Relaxed structures: amorphous Co56Al19Ga14Zr11

A learned potential made each cell by melting and quenching, and DFT then relaxed it at 0 K.

A cell of the glass, with its volume free (Al19Co55Ga14Zr11), relaxed in r2SCAN:
99
Lattice="10.9557 0 0 0 10.9557 0 0 0 10.9557" pbc="T T T"
Co 0.743 3.944 0.168
Co 9.325 8.838 0.231
Zr 3.387 3.614 0.285
Al 6.952 9.003 0.318
Al 4.749 10.584 0.374
Co 8.426 6.59 0.576
Co 2.659 7.931 0.59
Co 5.563 1.984 0.78
Co 4.422 6.203 0.828
Co 7.401 0.469 0.866
Ga 0.557 8.988 0.89
Ga 1.003 1.372 1.079
Al 6.268 4.483 1.182
Co 2.171 5.744 1.468
Ga 9.636 10.812 1.509
Zr 9.196 2.969 1.567
Co 3.434 1.346 1.656
Co 4.888 8.619 1.735
Al 6.663 7.019 2.048
Al 2.737 10.009 2.06
Ga 10.889 5.309 2.224
Co 1.427 3.326 2.336
Al 9.385 7.862 2.468
Co 4.103 3.848 2.648
Co 8.554 5.37 2.587
Co 6.544 2.497 2.703
Co 7.426 9.405 2.682
Al 5.455 0.017 2.873
Co 0.782 7.636 2.861
Al 3.11 7.535 2.967
Co 10.592 1.351 3.147
Co 4.857 6.016 3.243
Ga 8.119 0.773 3.252
Co 6.74 4.627 3.674
Ga 0.456 9.956 3.832
Co 4.674 2.033 3.933
Zr 2.128 1.434 4.007
Co 8.537 2.955 4.1
Zr 2.117 5.098 4.067
Ga 5.615 8.286 4.051
Co 7.759 7.013 4.202
Al 10.756 3.506 4.377
Co 10.186 6.243 4.36
Ga 3.161 9.546 4.667
Co 9.627 8.582 4.857
Al 4.715 4.339 4.973
Ga 7.489 10.007 5.019
Co 3.687 7.24 5.3
Al 1.117 7.476 5.344
Zr 9.924 0.762 5.491
Zr 6.749 2.17 5.606
Zr 8.355 4.917 5.812
Co 5.861 6.255 5.771
Al 4.503 0.411 5.863
Co 3.714 2.698 6.247
Co 5.241 9.047 6.248
Co 1.889 10.925 6.232
Co 0.146 5.228 6.287
Al 7.497 7.832 6.443
Ga 1.349 2.979 6.553
Co 0.219 9.382 6.606
Co 9.89 3.003 6.876
Co 9.847 7.284 6.857
Zr 2.799 5.609 7.068
Al 2.74 8.724 7.138
Co 6.596 10.703 7.115
Co 5.393 4.345 7.286
Co 8.861 9.627 7.253
Co 4.847 7.374 7.766
Ga 2.915 1.143 7.933
Ga 8.287 1.221 7.87
Ga 0.174 0.499 8.037
Al 5.526 1.966 8.099
Co 7.593 3.55 8.078
Co 0.803 7.111 8.068
Co 9.615 5.254 8.19
Al 6.911 5.919 8.187
Co 4.41 10.13 8.458
Co 3.364 3.451 8.577
Co 0.825 4.335 8.578
Al 6.62 8.807 8.687
Co 8.649 7.405 9.019
Al 10.553 8.997 9.06
Co 2.716 7.621 9.235
Al 4.458 5.667 9.353
Zr 10.011 2.623 9.487
Co 6.305 0.147 9.63
Co 8.505 10.443 9.595
Co 1.625 2.14 9.743
Co 5.799 3.79 9.805
Co 4.13 1.446 9.937
Co 2.179 5.613 10.004
Zr 2.205 10.354 10.024
Co 7.471 2.208 10.198
Ga 8.211 4.696 10.194
Co 4.676 8.412 10.216
Co 10.754 0.088 10.387
Co 6.377 6.72 10.401
Zr 10.786 6.426 10.525

A cell of the glass, with its volume free (Al19Co57Ga14Zr11), relaxed in r2SCAN:
101
Lattice="10.991 0 0 0 10.991 0 0 0 10.991" pbc="T T T"
Ga 1.662 8.82 0.222
Co 3.861 7.55 0.337
Al 7.602 5.971 0.389
Co 9.092 0.476 0.506
Zr 2.399 2.393 0.489
Zr 10.289 6.983 0.535
Co 0.518 4.673 0.65
Ga 2.973 5.156 0.57
Co 5.319 5.699 0.683
Zr 7.115 2.868 0.827
Co 10.174 2.554 1.052
Co 6.59 8.159 1.123
Al 6.821 10.705 1.11
Al 4.511 9.723 1.155
Al 0.552 0.179 1.468
Co 9.001 9.431 1.738
Co 4.979 1.493 1.795
Co 9.211 4.769 1.791
Co 1.832 6.83 1.753
Al 2.979 0.324 2.435
Co 2.663 8.926 2.452
Co 1.699 4.501 2.584
Co 6.829 5.333 2.684
Ga 8.596 7.208 2.736
Al 0.267 8.591 2.75
Zr 4.435 4.005 2.777
Zr 4.924 7.407 2.847
Co 7.856 0.709 2.98
Co 10.921 6.018 3.018
Co 1.433 2.156 3.092
Co 8.197 3.096 3.105
Ga 10.074 1.309 3.352
Co 10.606 3.693 3.377
Al 7.21 9.325 3.421
Co 5.247 10.587 3.39
Co 1.031 10.886 3.844
Ga 6.121 1.873 4.035
Co 9.602 9.887 3.994
Co 8.942 5.282 4.218
Co 3.575 1.571 4.32
Zr 2.282 6.656 4.403
Ga 3.473 9.554 4.581
Co 6.714 4.194 4.744
Ga 2.321 3.69 4.831
Co 4.812 5.719 4.8
Ga 7.009 6.672 4.9
Al 10.432 7.419 5.139
Co 1.199 9.032 5.114
Co 5.706 8.719 5.269
Co 0.287 2.266 5.422
Co 0.228 4.882 5.407
Co 7.378 10.976 5.42
Co 4.615 3.248 5.457
Zr 8.89 2.844 5.558
Co 8.262 8.65 5.557
Al 4.933 0.299 5.932
Ga 9.859 0.109 6.009
Zr 1.926 0.604 6.295
Co 6.439 2.434 6.573
Co 3.224 5.025 6.701
Al 9.225 5.733 6.677
Ga 4.393 7.278 6.675
Co 2.848 9.145 6.858
Al 5.655 4.886 7.005
Co 0.057 9.293 7.002
Al 1.434 3.44 7.26
Co 6.934 6.888 7.34
Zr 1.574 6.821 7.403
Co 8.164 1.105 7.542
Co 9.061 8.112 7.539
Co 10.135 3.658 7.701
Zr 6.578 9.395 7.664
Co 10.821 1.32 7.867
Co 5.913 0.739 8.099
Zr 4.126 2.797 8.14
Al 7.89 4.028 8.055
Al 3.748 10.858 8.466
Co 9.514 10.442 8.73
Co 1.348 10.077 8.832
Co 2.062 1.55 8.899
Ga 3.978 5.678 9.066
Co 8.506 6.405 9.057
Ga 10.8 8.156 9.138
Al 3.458 8.431 9.112
Ga 10.826 5.468 9.185
Co 6.598 2.594 9.322
Co 2.156 4.304 9.388
Co 6.315 4.934 9.53
Al 9.027 2.033 9.599
Al 5.99 7.339 9.749
Co 7.454 0.254 9.805
Ga 0.279 3.018 9.815
Co 5.534 9.7 10.039
Co 1.743 6.706 10.065
Co 0.177 0.687 10.162
Al 8.186 8.859 10.271
Co 9.049 4.331 10.39
Al 4.993 1.1 10.457
Co 4.672 3.619 10.731
Co 2.804 10.887 10.845
Co 10.433 9.608 10.965

A cell of the glass, with its volume free (Al19Co55Ga14Zr11), relaxed in r2SCAN:
99
Lattice="10.9441 0 0 0 10.9441 0 0 0 10.9441" pbc="T T T"
Co 9.971 8.171 0.127
Ga 9.083 5.308 0.31
Al 10.1 10.871 0.264
Ga 7.266 0.797 0.387
Co 2.486 5.135 0.44
Co 9.178 2.262 0.462
Co 2.546 2.665 0.564
Ga 1.975 0.293 0.656
Co 4.564 6.162 0.652
Co 0.235 4.203 0.756
Co 5.261 2.227 1.116
Co 8.251 9.375 1.105
Co 5.902 9.904 1.121
Ga 3.616 8.787 1.24
Co 6.243 4.686 1.525
Zr 0.833 6.881 1.529
Co 5.968 7.69 1.532
Co 3.949 4.194 2.039
Co 0.467 9.89 2.043
Co 0.224 1.508 2.108
Ga 8.039 6.812 2.052
Co 7.306 2.494 2.19
Al 9.488 3.409 2.421
Co 3.174 6.544 2.547
Ga 3.425 1.628 2.57
Co 9.978 5.702 2.703
Zr 8.793 0.375 2.864
Al 5.757 0.559 3.023
Zr 1.42 3.908 3.003
Al 9.969 8.409 3.203
Al 7.174 8.894 3.304
Co 7.615 4.771 3.421
Co 4.787 9.074 3.418
Ga 5.547 3.387 3.621
Zr 2.141 8.809 3.743
Zr 5.456 6.38 3.791
Al 1.592 1.001 4.211
Ga 0.734 6.295 4.402
Al 10.245 2.091 4.53
Co 7.819 2.689 4.533
Co 8.614 6.905 4.52
Co 10.698 10.43 4.51
Co 3.754 10.939 4.552
Co 3.21 2.944 4.676
Ga 9.723 4.601 4.816
Co 3.085 5.553 4.759
Co 8.647 9.293 5.115
Al 6.037 10.178 5.423
Co 0.998 3.416 5.631
Al 5.029 1.64 5.661
Co 6.639 7.893 5.735
Co 0.033 8.164 5.709
Co 3.997 8.623 5.731
Co 5.138 4.077 5.825
Al 8.505 0.706 5.918
Zr 7.322 5.304 6.094
Al 1.738 9.95 6.22
Co 2.145 7.213 6.313
Co 0.083 0.977 6.441
Co 4.703 6.468 6.553
Ga 2.494 1.564 6.69
Co 9.356 3.112 6.743
Ga 8.915 7.594 6.91
Ga 6.982 2.681 7.02
Co 10.158 9.897 6.961
Co 3.945 10.679 7.165
Zr 3.036 4.335 7.252
Zr 10.809 5.409 7.292
Co 7.719 9.731 7.317
Co 6.185 0.448 7.628
Ga 5.514 8.863 7.832
Co 4.576 2.297 7.934
Al 0.478 2.718 7.94
Co 5.703 4.43 8.22
Co 6.859 6.895 8.198
Al 0.384 8.056 8.365
Al 3.036 8.729 8.433
Co 2.167 6.377 8.47
Al 8.033 4.475 8.668
Zr 8.9 1.373 8.811
Zr 1.063 10.904 8.812
Al 4.518 6.29 9.035
Co 9.136 6.645 9.142
Co 2.653 2.124 9.237
Ga 9.242 9.485 9.185
Co 6.241 1.958 9.436
Co 10.075 3.974 9.511
Co 1.575 4.201 9.537
Co 6.876 10.114 9.586
Zr 4.457 0.078 9.994
Co 0.347 6.174 10.042
Co 5.033 8.323 10.206
Al 4.519 3.719 10.262
Co 6.564 5.671 10.368
Al 7.409 7.877 10.441
Al 0.414 2.155 10.527
Co 2.728 7.312 10.472
Co 7.301 3.402 10.794
Co 1.194 9.037 10.755

A cell of the glass, with its volume free (Al19Co57Ga14Zr11), relaxed in r2SCAN:
101
Lattice="11.0079 0 0 0 11.0079 0 0 0 11.0079" pbc="T T T"
Ga 10.743 4.348 0.264
Co 5.037 10.933 0.372
Co 6.151 6.541 0.646
Co 0.901 10.038 0.556
Co 1.127 1.303 0.807
Ga 6.873 1.298 0.94
Ga 8.697 3.062 0.897
Co 1.957 3.597 1.07
Co 4.488 4.74 1.063
Al 8.509 5.888 1.06
Zr 9.902 8.624 1.307
Co 7.87 10.192 1.274
Co 4.4 8.427 1.635
Al 2.402 5.938 1.74
Co 11.002 6.257 1.706
Al 3.007 10.685 1.726
Zr 4.249 2.222 1.755
Co 1.974 8.413 1.821
Co 10.609 2.525 2.113
Al 7.125 7.981 2.313
Al 9.626 0.351 2.641
Ga 6.179 4.031 2.789
Al 4.926 6.376 2.795
Zr 5.744 10.473 2.892
Ga 1.802 2.061 3.045
Co 7.703 2.08 2.996
Co 8.747 4.367 3.055
Co 9.297 6.7 3.221
Co 0.947 10.586 3.16
Co 3.365 4.284 3.306
Co 8.722 9.28 3.682
Zr 0.695 4.615 3.775
Co 2.884 6.735 3.919
Ga 3.416 9.016 3.855
Co 3.334 0.416 4.015
Zr 0.565 7.99 4.003
Co 5.513 1.843 4.102
Al 7.156 6.089 4.332
Ga 9.678 2.65 4.412
Ga 7.789 0.447 4.824
Co 5.018 4.957 4.824
Co 10.359 10.334 4.922
Co 0.656 1.361 5.046
Co 6.921 8.76 5.053
Co 9.225 5.074 5.303
Zr 3.131 2.578 5.478
Zr 7.006 3.294 5.521
Al 9.077 7.527 5.562
Al 1.928 10.277 5.639
Co 2.583 5.345 5.742
Zr 4.792 7.303 5.778
Zr 5.083 10.692 5.924
Co 0.383 6.132 6.091
Co 2.172 7.782 6.116
Co 9.555 1.382 6.408
Co 10.849 3.7 6.366
Co 8.625 9.864 6.446
Co 10.89 8.624 6.689
Co 5.204 1.942 7.082
Al 4.578 4.525 7.182
Zr 7.164 5.96 7.202
Co 0.133 10.919 7.254
Co 1.11 2.084 7.358
Co 8.696 3.6 7.545
Co 3.868 9.046 7.531
Al 7.384 1.045 7.573
Co 9.612 5.829 7.585
Co 2.044 4.401 7.821
Al 6.861 9.025 7.84
Co 1.697 9.228 7.926
Al 2.878 0.374 7.978
Co 9.122 8.012 8.135
Co 3.426 2.605 8.239
Ga 3.07 6.64 8.233
Co 6.46 3.479 8.367
Co 0.686 6.906 8.361
Co 9.152 10.751 8.576
Al 10.072 2.023 8.724
Co 10.91 4.387 8.717
Co 5.133 10.471 8.785
Co 5.174 7.661 8.853
Co 5.568 5.49 9.31
Ga 10.845 9.121 9.45
Co 0.786 0.316 9.53
Ga 5.349 1.683 9.641
Ga 1.419 2.698 9.747
Co 8.599 4.546 9.747
Co 7.885 2.155 9.79
Al 7.573 6.929 9.778
Co 7.171 10.947 9.933
Al 3.734 3.89 10.101
Co 9.987 6.574 10.079
Co 1.699 5.276 10.228
Co 8.524 9.095 10.162
Zr 3.123 9.406 10.185
Co 3.141 1.145 10.485
Ga 3.903 6.741 10.791
Al 9.636 0.466 10.939
Ga 6.431 4.005 10.935
Al 1.1 7.423 10.879
Al 6.077 8.876 10.881
